Relaxed structures from a DFT study of Mg on Al's site at the threading mixed (a+c) dislocation in AlN (P63mc)

They can include metastable forms and reference structures, such as a clean host or a free molecule. Learned potentials proposed many of the starting structures, and made any amorphous part.

The defect in the dipole's cell (Al335MgN336, net moment 1 μB), relaxed in r2SCAN:
672
Lattice="18.421 -18.8895 1.8583 18.7425 18.8895 -2.6399 0 0 9.9566" pbc="T T T"
N 22.89 11.659 -1.55
N 16.704 11.744 -1.474
Al 27.495 7.238 -1.395
N 19.827 11.699 -1.43
N 15.292 14.506 -1.372
Al 25.938 9.857 -1.269
N 18.458 14.419 -1.257
N 21.548 14.378 -1.288
Al 24.438 7.212 -1.07
Al 13.5 9.944 -1.142
Al 26.08 4.587 -1.015
Al 15.113 7.205 -0.993
Al 22.874 9.875 -0.999
Al 24.458 12.523 -1.025
N 20.379 17.097 -0.986
N 17.294 17.15 -0.981
Al 18.262 7.215 -0.879
Al 21.37 7.203 -0.903
Al 16.655 9.921 -0.94
Al 19.786 9.896 -0.892
Al 15.137 12.657 -0.936
Al 16.839 4.515 -0.79
Al 19.964 4.519 -0.759
Al 23.045 4.522 -0.826
Al 18.297 12.6 -0.8
Al 21.402 12.571 -0.828
Al 34.503 0.979 -0.661
Al 31.47 1.153 -0.682
Al 24.859 1.855 -0.651
Al 27.908 2.038 -0.738
Al 18.688 1.819 -0.568
Al 21.778 1.82 -0.586
Al 16.945 15.331 -0.612
Al 20.059 15.283 -0.586
Al 29.57 -0.481 -0.489
Al 23.595 -0.877 -0.36
Al 26.663 -0.796 -0.357
N 31.945 4.725 -0.409
Al 18.894 18.008 -0.288
Al 25.463 -3.56 -0.086
Al 9.44 0.452 -0.072
Al 33.421 3.738 -0.146
N 30.39 -4.28 0.001
N 7.097 4.416 -0.015
Al 28.653 -3.454 0.141
Al 6.548 0.777 0.05
Al 3.491 0.866 0.053
Al 27.195 -6.24 0.204
Al 13.181 -3.682 0.232
N 8.839 7.104 0.309
Al 5.431 3.538 0.384
N 28.992 4.619 0.396
Mg 30.635 3.456 0.476
N 10.377 4.272 0.485
N 27.448 7.248 0.481
N 10.411 9.922 0.471
Al 30.36 -6.125 0.563
N 8.713 -4.667 0.626
Al 8.62 3.434 0.602
N 25.898 9.882 0.615
Al 11.768 -6.372 0.701
Al 7.197 6.21 0.703
N 11.968 7.119 0.662
N 7.169 -7.275 0.788
N 24.419 7.21 0.817
N 13.522 9.947 0.775
N 32.627 -1.589 0.904
N 26.061 4.554 0.862
Al 29.034 6.38 0.893
N 15.129 7.193 0.92
N 22.851 9.889 0.892
N 24.409 12.562 0.863
Al 10.258 -9.019 0.971
Al 10.27 -3.879 0.991
N 13.682 4.412 0.971
Al 10.365 6.126 1.049
N 18.272 7.208 1.024
N 21.368 7.201 0.992
Al 27.474 9.006 1.039
N 16.664 9.925 0.967
N 19.779 9.905 1.008
N 15.155 12.671 0.973
Al 32.22 -3.415 1.099
N 27.941 1.94 1.143
N 16.86 4.495 1.118
N 19.98 4.505 1.142
N 23.051 4.507 1.066
N 18.284 12.62 1.103
N 21.369 12.597 1.068
Al 8.742 -6.415 1.197
N 5.814 -4.575 1.16
N 34.504 1.023 1.244
N 31.429 1.373 1.222
Al 11.94 8.974 1.207
N 12.505 1.611 1.333
N 15.612 1.762 1.321
N 18.71 1.8 1.335
N 21.799 1.801 1.315
N 24.88 1.822 1.25
Al 25.991 6.345 1.322
N 20.01 15.318 1.315
N 16.905 15.356 1.292
N 29.552 -0.531 1.382
Al 27.645 3.74 1.418
Al 13.559 6.259 1.425
Al 24.41 8.986 1.375
Al 13.519 11.784 1.37
N 7.79 -1.969 1.494
N 20.533 -0.908 1.546
N 23.615 -0.9 1.539
N 26.673 -0.837 1.537
Al 12.165 3.439 1.547
Al 15.077 9.023 1.466
Al 22.908 11.653 1.538
N 4.718 -1.836 1.597
N 11.323 -1.329 1.633
N 14.358 -0.995 1.638
N 17.447 -0.919 1.576
Al 34.257 -0.808 1.594
Al 16.717 6.314 1.605
Al 19.842 6.311 1.643
Al 22.933 6.306 1.555
Al 18.222 9.013 1.586
Al 21.333 8.99 1.557
Al 16.692 11.725 1.595
Al 19.826 11.687 1.649
N 18.845 18.049 1.611
N 22.325 -14.386 1.704
N 19.214 -14.339 1.711
Al 7.377 -3.75 1.722
N 22.354 -3.618 1.749
Al 15.326 3.582 1.725
Al 24.623 3.634 1.663
N 33.354 3.778 1.74
Al 15.261 14.454 1.69
N 16.181 -14.269 1.848
N 19.252 -3.614 1.762
N 25.488 -3.591 1.822
Al 31.317 -0.516 1.768
N 9.413 0.484 1.791
Al 18.456 3.613 1.785
Al 21.555 3.611 1.767
Al 18.436 14.391 1.817
Al 21.535 14.356 1.794
Al 18.839 -17.983 1.93
N 20.933 -11.685 1.865
N 24.082 -11.733 1.932
N 22.553 -9.017 1.938
N 20.945 -6.316 1.882
N 24.072 -6.319 1.929
N 16.18 -3.634 1.865
N 6.557 0.817 1.94
Al 26.48 0.997 1.909
Al 29.565 1.368 1.943
N 17.836 -11.642 1.952
N 19.432 -8.99 1.953
N 17.847 -6.307 1.959
Al 4.385 -3.645 1.973
N 28.673 -3.469 2.04
Al 14.132 0.834 2.014
N 3.509 0.895 1.952
Al 17.204 0.897 1.999
Al 20.291 0.906 1.988
Al 23.382 0.918 1.959
Al 33.053 1.99 2.006
N 16.343 -8.975 2.116
N 25.699 -9.023 2.067
N 27.224 -6.255 2.115
N 13.155 -3.757 2.099
Al 17.275 17.116 2.095
Al 20.354 17.07 2.09
Al 20.734 -15.297 2.202
N 14.765 -11.594 2.21
N 14.78 -6.339 2.178
Al 19.026 -1.803 2.218
Al 22.111 -1.8 2.2
Al 25.201 -1.762 2.221
Al 28.294 -1.628 2.231
Al 11.173 0.522 2.179
Al 17.672 -15.259 2.273
Al 15.953 -1.824 2.286
Al 9.488 -1.492 2.332
Al 6.338 -1.019 2.274
Al 3.233 -0.926 2.326
N 5.45 3.573 2.291
Al 19.371 -12.58 2.435
Al 22.474 -12.615 2.42
N 13.264 -8.967 2.433
Al 20.822 -4.507 2.386
Al 23.944 -4.496 2.417
Al 12.903 -1.967 2.395
N 30.271 3.737 2.428
Al 20.984 -9.901 2.508
Al 19.409 -7.199 2.523
Al 22.512 -7.21 2.502
N 30.409 -6.13 2.486
Al 17.746 -4.506 2.455
N 8.633 3.437 2.492
Al 16.31 -12.531 2.604
N 11.719 -11.591 2.647
Al 17.899 -9.877 2.604
Al 24.108 -9.927 2.56
Al 25.653 -7.192 2.614
N 11.714 -6.338 2.58
Al 27.122 -4.409 2.572
Al 8.19 1.592 2.648
Al 2.025 1.801 2.647
N 7.225 6.228 2.612
Al 16.347 -7.201 2.684
Al 14.722 -4.55 2.65
Al 5.107 1.743 2.65
Al 31.885 4.624 2.682
Al 27.249 -9.943 2.76
N 10.143 -3.657 2.762
N 28.942 6.382 2.775
Al 14.837 -9.853 2.856
N 10.204 -8.991 2.851
Al 28.803 -7.116 2.878
N 27.419 8.992 2.924
Al 13.284 -12.503 2.983
Al 13.296 -7.206 3
N 32.167 -3.435 2.978
Al 7.098 4.377 3.047
N 10.42 6.127 2.972
N 8.686 -6.359 3.076
Al 11.704 -4.551 3.097
Al 30.429 -4.296 3.086
N 11.974 8.963 3.124
Al 11.787 -9.854 3.25
N 25.926 6.317 3.212
N 27.494 3.669 3.285
N 13.586 6.244 3.336
N 24.368 8.971 3.264
N 13.544 11.792 3.287
Al 10.262 -7.245 3.444
N 12.145 3.45 3.438
Al 8.809 7.091 3.37
N 15.094 9.02 3.377
N 22.889 11.66 3.428
N 34.214 -0.77 3.487
Al 29.022 4.66 3.471
N 16.712 6.301 3.51
N 19.817 6.295 3.543
N 22.888 6.282 3.45
N 18.22 9.012 3.489
N 21.312 8.984 3.454
Al 10.382 9.915 3.533
N 16.705 11.742 3.504
N 19.827 11.699 3.548
N 7.278 -3.664 3.588
N 31.286 -0.534 3.638
N 15.304 3.562 3.631
N 24.545 3.591 3.556
Al 10.424 4.299 3.571
Al 27.477 7.254 3.579
N 15.294 14.502 3.605
Al 8.832 -4.623 3.744
N 18.421 3.588 3.689
N 21.504 3.579 3.666
Al 11.95 7.128 3.722
Al 25.933 9.863 3.709
N 18.458 14.42 3.722
N 21.548 14.378 3.69
N 18.852 -17.951 3.832
N 26.445 0.954 3.814
N 29.565 1.369 3.833
Al 13.499 9.944 3.836
Al 7.218 -7.257 3.884
N 4.317 -3.6 3.865
N 14.106 0.8 3.91
N 17.169 0.864 3.899
N 20.248 0.872 3.889
N 23.336 0.879 3.861
N 33.023 2.039 3.886
Al 24.431 7.214 3.908
Al 32.627 -1.663 3.976
Al 13.659 4.454 4.032
Al 26.051 4.586 3.961
Al 15.113 7.204 3.985
Al 16.655 9.921 4.038
Al 22.872 9.876 3.979
Al 24.456 12.525 3.954
Al 15.138 12.654 4.042
N 20.378 17.097 3.992
N 17.292 17.151 3.998
N 20.743 -15.269 4.105
N 18.986 -1.836 4.117
N 22.074 -1.833 4.101
N 25.172 -1.799 4.122
N 28.262 -1.675 4.124
N 11.155 0.554 4.054
Al 18.261 7.215 4.099
Al 21.367 7.204 4.075
Al 19.785 9.897 4.087
N 17.656 -15.228 4.171
N 15.913 -1.862 4.183
N 9.428 -1.383 4.235
N 6.279 -0.965 4.177
N 3.178 -0.88 4.226
Al 27.895 2.049 4.245
Al 16.838 4.515 4.188
Al 19.96 4.519 4.22
Al 23.033 4.522 4.153
Al 18.296 12.601 4.178
Al 21.401 12.572 4.151
N 19.368 -12.56 4.333
N 22.485 -12.592 4.323
Al 5.828 -4.597 4.257
N 17.705 -4.533 4.349
N 20.795 -4.528 4.287
N 23.93 -4.517 4.325
N 12.884 -2.021 4.274
Al 34.491 0.979 4.32
Al 31.43 1.222 4.336
Al 24.853 1.853 4.329
N 20.98 -9.893 4.408
N 19.385 -7.207 4.42
N 22.505 -7.216 4.406
Al 12.505 1.675 4.403
Al 15.595 1.792 4.395
Al 18.687 1.819 4.41
Al 21.776 1.819 4.392
Al 16.944 15.331 4.366
Al 20.059 15.284 4.392
N 16.29 -12.513 4.494
N 17.878 -9.871 4.497
N 24.12 -9.921 4.468
N 25.665 -7.202 4.528
N 14.662 -4.584 4.535
N 27.125 -4.439 4.49
Al 29.571 -0.471 4.493
N 8.139 1.655 4.539
N 1.979 1.843 4.546
N 5.065 1.79 4.549
Al 17.37 -17.04 4.556
N 16.305 -7.214 4.574
Al 7.737 -2.043 4.593
Al 20.512 -0.891 4.623
Al 23.594 -0.878 4.618
Al 26.663 -0.8 4.621
N 31.823 4.651 4.581
N 27.277 -9.952 4.677
N 14.797 -9.858 4.744
Al 4.688 -1.868 4.675
Al 11.293 -1.211 4.728
Al 14.344 -0.953 4.713
Al 17.43 -0.895 4.653
Al 18.893 18.008 4.69
Al 19.236 -14.372 4.793
Al 22.341 -14.415 4.778
N 28.836 -7.133 4.797
Al 19.238 -3.598 4.84
Al 22.333 -3.6 4.823
Al 33.387 3.71 4.819
Al 16.189 -14.31 4.944
N 13.227 -12.486 4.872
Al 20.943 -11.698 4.943
N 13.24 -7.23 4.884
Al 25.463 -3.562 4.893
Al 9.439 0.452 4.906
Al 17.861 -11.661 5.037
Al 24.075 -11.746 5
Al 19.44 -8.99 5.034
Al 22.546 -9.015 5.012
Al 17.852 -6.296 5.043
Al 20.937 -6.305 4.959
Al 24.054 -6.304 5.002
N 11.62 -4.629 4.966
N 30.391 -4.282 4.98
Al 16.179 -3.608 4.95
Al 6.548 0.777 5.029
Al 3.489 0.867 5.032
N 7.095 4.417 4.963
N 11.736 -9.865 5.132
Al 25.678 -9.023 5.134
Al 28.654 -3.453 5.121
Al 16.367 -8.979 5.205
Al 27.196 -6.24 5.183
Al 13.181 -3.682 5.21
Al 14.808 -11.632 5.301
N 10.203 -7.272 5.324
Al 14.802 -6.32 5.272
N 28.958 4.67 5.32
N 8.838 7.104 5.288
Al 5.428 3.538 5.361
N 10.41 9.922 5.45
Al 13.309 -8.981 5.526
Al 30.36 -6.127 5.542
N 10.376 4.272 5.463
N 27.432 7.263 5.459
N 8.713 -4.664 5.605
Al 8.62 3.434 5.58
N 11.968 7.119 5.64
N 25.893 9.888 5.594
Al 11.773 -11.609 5.746
Al 11.767 -6.37 5.679
Al 30.529 3.901 5.683
Al 7.196 6.21 5.681
N 7.167 -7.271 5.766
N 26.055 4.565 5.843
N 24.413 7.215 5.794
N 13.522 9.947 5.753
N 24.407 12.564 5.841
Al 10.253 -9.013 5.948
N 32.625 -1.598 5.882
N 13.682 4.412 5.949
Al 29.013 6.424 5.873
N 15.128 7.193 5.898
N 16.664 9.923 5.946
N 22.848 9.891 5.871
Al 10.27 -3.876 5.971
N 23.048 4.509 6.046
Al 10.364 6.125 6.027
N 18.271 7.208 6.003
N 21.366 7.201 5.97
Al 27.469 9.018 6.022
N 19.778 9.905 5.986
N 21.369 12.597 6.047
N 15.157 12.667 5.951
N 5.814 -4.573 6.138
Al 32.222 -3.421 6.073
N 27.956 1.975 6.13
N 16.859 4.495 6.096
N 19.979 4.505 6.12
N 18.284 12.619 6.081
Al 8.741 -6.412 6.175
N 34.505 1.027 6.223
N 31.456 1.349 6.223
N 24.883 1.826 6.228
Al 11.94 8.974 6.185
N 12.505 1.611 6.311
N 15.612 1.762 6.299
N 18.71 1.8 6.313
N 21.801 1.802 6.293
Al 25.981 6.355 6.305
Al 13.519 11.784 6.348
N 20.01 15.318 6.293
N 16.905 15.354 6.271
N 29.545 -0.503 6.36
Al 27.631 3.768 6.408
Al 13.558 6.258 6.404
Al 15.077 9.022 6.445
Al 24.407 8.989 6.354
N 17.323 -16.999 6.452
N 7.79 -1.968 6.473
N 20.533 -0.909 6.524
N 23.615 -0.899 6.517
N 26.673 -0.831 6.512
Al 12.165 3.438 6.525
Al 22.929 6.308 6.535
Al 21.331 8.991 6.536
Al 22.906 11.655 6.517
N 4.717 -1.836 6.576
N 11.322 -1.33 6.611
N 14.358 -0.995 6.616
N 17.447 -0.919 6.554
Al 34.253 -0.804 6.571
Al 24.619 3.636 6.642
Al 16.717 6.314 6.583
Al 19.841 6.312 6.622
Al 18.222 9.012 6.565
Al 16.692 11.724 6.574
Al 19.826 11.687 6.627
N 18.847 18.047 6.589
N 22.321 -14.386 6.683
N 19.201 -14.339 6.689
Al 7.376 -3.748 6.701
N 19.252 -3.615 6.74
N 22.354 -3.618 6.727
Al 31.309 -0.527 6.736
Al 15.326 3.582 6.703
Al 21.554 3.611 6.746
N 33.381 3.789 6.694
Al 15.264 14.447 6.668
N 16.141 -14.272 6.828
N 20.931 -11.685 6.843
N 16.18 -3.634 6.844
N 25.488 -3.588 6.801
N 9.414 0.484 6.769
Al 18.456 3.613 6.764
Al 18.437 14.39 6.795
Al 21.535 14.356 6.773
Al 18.834 -17.981 6.909
N 24.081 -11.733 6.91
N 17.83 -11.646 6.929
N 19.431 -8.991 6.931
N 22.552 -9.017 6.916
N 17.846 -6.309 6.938
N 20.945 -6.316 6.86
N 24.072 -6.318 6.907
N 6.557 0.817 6.918
N 3.509 0.895 6.93
Al 23.385 0.92 6.937
Al 26.492 1.005 6.879
Al 29.621 1.441 6.929
N 25.699 -9.022 7.045
Al 4.384 -3.644 6.952
N 28.675 -3.461 7.018
Al 14.132 0.833 6.993
Al 17.204 0.897 6.977
Al 20.292 0.906 6.966
Al 33.054 2.008 6.988
N 16.341 -8.981 7.094
N 27.224 -6.253 7.093
N 13.156 -3.758 7.077
Al 17.277 17.114 7.071
Al 20.355 17.069 7.068
Al 17.653 -15.257 7.248
Al 20.726 -15.296 7.179
N 14.758 -11.613 7.186
N 14.781 -6.34 7.156
Al 19.026 -1.803 7.196
Al 22.111 -1.799 7.178
Al 25.203 -1.758 7.198
Al 28.296 -1.615 7.204
Al 11.174 0.522 7.157
Al 15.953 -1.825 7.265
Al 9.487 -1.49 7.31
Al 6.337 -1.018 7.252
Al 3.233 -0.925 7.304
N 5.451 3.573 7.269
Al 19.369 -12.58 7.414
Al 22.472 -12.615 7.398
N 13.265 -8.97 7.41
Al 17.746 -4.507 7.434
Al 20.823 -4.507 7.364
Al 23.945 -4.494 7.395
Al 12.903 -1.968 7.373
Al 20.984 -9.901 7.486
Al 24.108 -9.927 7.538
Al 19.408 -7.2 7.502
Al 22.512 -7.209 7.48
N 30.409 -6.131 7.464
Al 27.125 -4.405 7.55
N 8.633 3.437 7.47
N 30.416 3.69 7.454
Al 16.309 -12.537 7.587
N 11.714 -11.589 7.622
Al 17.899 -9.88 7.582
Al 25.654 -7.19 7.592
N 11.716 -6.34 7.558
Al 14.722 -4.551 7.629
Al 8.19 1.593 7.626
Al 5.108 1.743 7.628
Al 2.026 1.802 7.625
N 7.225 6.228 7.591
Al 27.249 -9.943 7.738
Al 16.346 -7.204 7.663
N 10.144 -3.658 7.742
Al 31.974 4.624 7.737
Al 14.836 -9.859 7.834
N 10.203 -8.99 7.829
N 28.964 6.358 7.753
Al 28.803 -7.116 7.857
N 27.425 8.982 7.904
Al 13.281 -12.49 7.955
Al 13.297 -7.207 7.978
N 32.172 -3.445 7.954
Al 7.099 4.377 8.025
N 10.421 6.127 7.95
N 8.686 -6.359 8.054
Al 11.704 -4.552 8.075
Al 30.431 -4.296 8.064
N 11.974 8.963 8.102
Al 11.788 -9.85 8.23
N 25.934 6.316 8.189
N 24.371 8.97 8.243
N 27.554 3.69 8.28
N 13.586 6.244 8.314
Al 8.809 7.091 8.348
N 13.544 11.793 8.265
Al 10.262 -7.244 8.422
N 12.146 3.45 8.417
N 22.893 6.282 8.429
N 15.095 9.021 8.356
N 21.313 8.984 8.432
N 34.215 -0.772 8.465
N 24.565 3.595 8.533
Al 10.424 4.299 8.549
Al 29.134 4.631 8.469
N 16.713 6.301 8.488
N 19.819 6.295 8.522
N 18.22 9.012 8.468
Al 10.383 9.915 8.511
N 7.278 -3.663 8.567
N 31.281 -0.578 8.607
N 15.305 3.562 8.61
N 21.511 3.58 8.645
Al 8.832 -4.623 8.722
N 18.424 3.588 8.668
Al 11.95 7.128 8.701
N 18.853 -17.951 8.81
N 4.317 -3.599 8.844
N 23.34 0.882 8.838
N 26.449 0.959 8.782
N 29.588 1.361 8.833
Al 7.216 -7.253 8.864
Al 32.636 -1.684 8.948
N 14.106 0.8 8.888
N 17.169 0.864 8.877
N 20.25 0.873 8.867
N 33.037 2.04 8.872
N 11.155 0.554 9.032
Al 13.659 4.454 9.01
N 20.746 -15.269 9.082
N 17.667 -15.227 9.143
N 18.986 -1.835 9.095
N 22.075 -1.832 9.08
N 25.173 -1.796 9.1
N 28.257 -1.676 9.1
Al 5.828 -4.596 9.236
N 15.913 -1.862 9.161
N 9.428 -1.383 9.213
N 6.279 -0.965 9.155
N 3.178 -0.88 9.204
N 19.371 -12.559 9.311
N 22.486 -12.592 9.301
N 17.706 -4.533 9.328
N 20.795 -4.527 9.265
N 23.931 -4.515 9.303
N 12.884 -2.022 9.252
N 20.981 -9.892 9.386
N 24.12 -9.921 9.446
N 19.386 -7.206 9.398
N 22.505 -7.215 9.384
Al 12.506 1.675 9.381
Al 15.596 1.792 9.373
Al 17.372 -17.038 9.531
N 16.298 -12.509 9.473
N 17.881 -9.869 9.475
N 25.665 -7.202 9.506
N 14.662 -4.585 9.513
N 27.125 -4.439 9.467
N 8.14 1.655 9.517
N 1.983 1.843 9.525
N 5.067 1.79 9.528
N 16.306 -7.213 9.552
Al 7.738 -2.042 9.572
Al 17.43 -0.895 9.631
Al 20.512 -0.89 9.601
N 27.278 -9.952 9.655
N 14.801 -9.857 9.719
Al 4.688 -1.868 9.653
Al 11.292 -1.212 9.707
Al 14.344 -0.953 9.692
Al 19.243 -14.371 9.771
Al 22.343 -14.415 9.756
N 13.242 -12.49 9.823
N 28.836 -7.132 9.775
Al 19.238 -3.597 9.818
Al 22.334 -3.599 9.801
Al 16.209 -14.308 9.919
Al 20.945 -11.697 9.921
N 13.241 -7.232 9.862
Al 20.937 -6.304 9.937
N 11.621 -4.632 9.944
Al 16.179 -3.608 9.928
Al 17.866 -11.658 10.017
Al 24.076 -11.745 9.979
Al 19.442 -8.989 10.012
Al 22.547 -9.015 9.99
Al 17.852 -6.295 10.021
Al 24.054 -6.303 9.98
N 11.74 -9.874 10.11
Al 25.679 -9.023 10.112
Al 16.369 -8.978 10.183
Al 14.813 -11.629 10.282
N 10.204 -7.277 10.302
Al 14.802 -6.32 10.25
Al 13.312 -8.983 10.506
Al 11.795 -11.622 10.728
N 17.332 -16.999 11.429
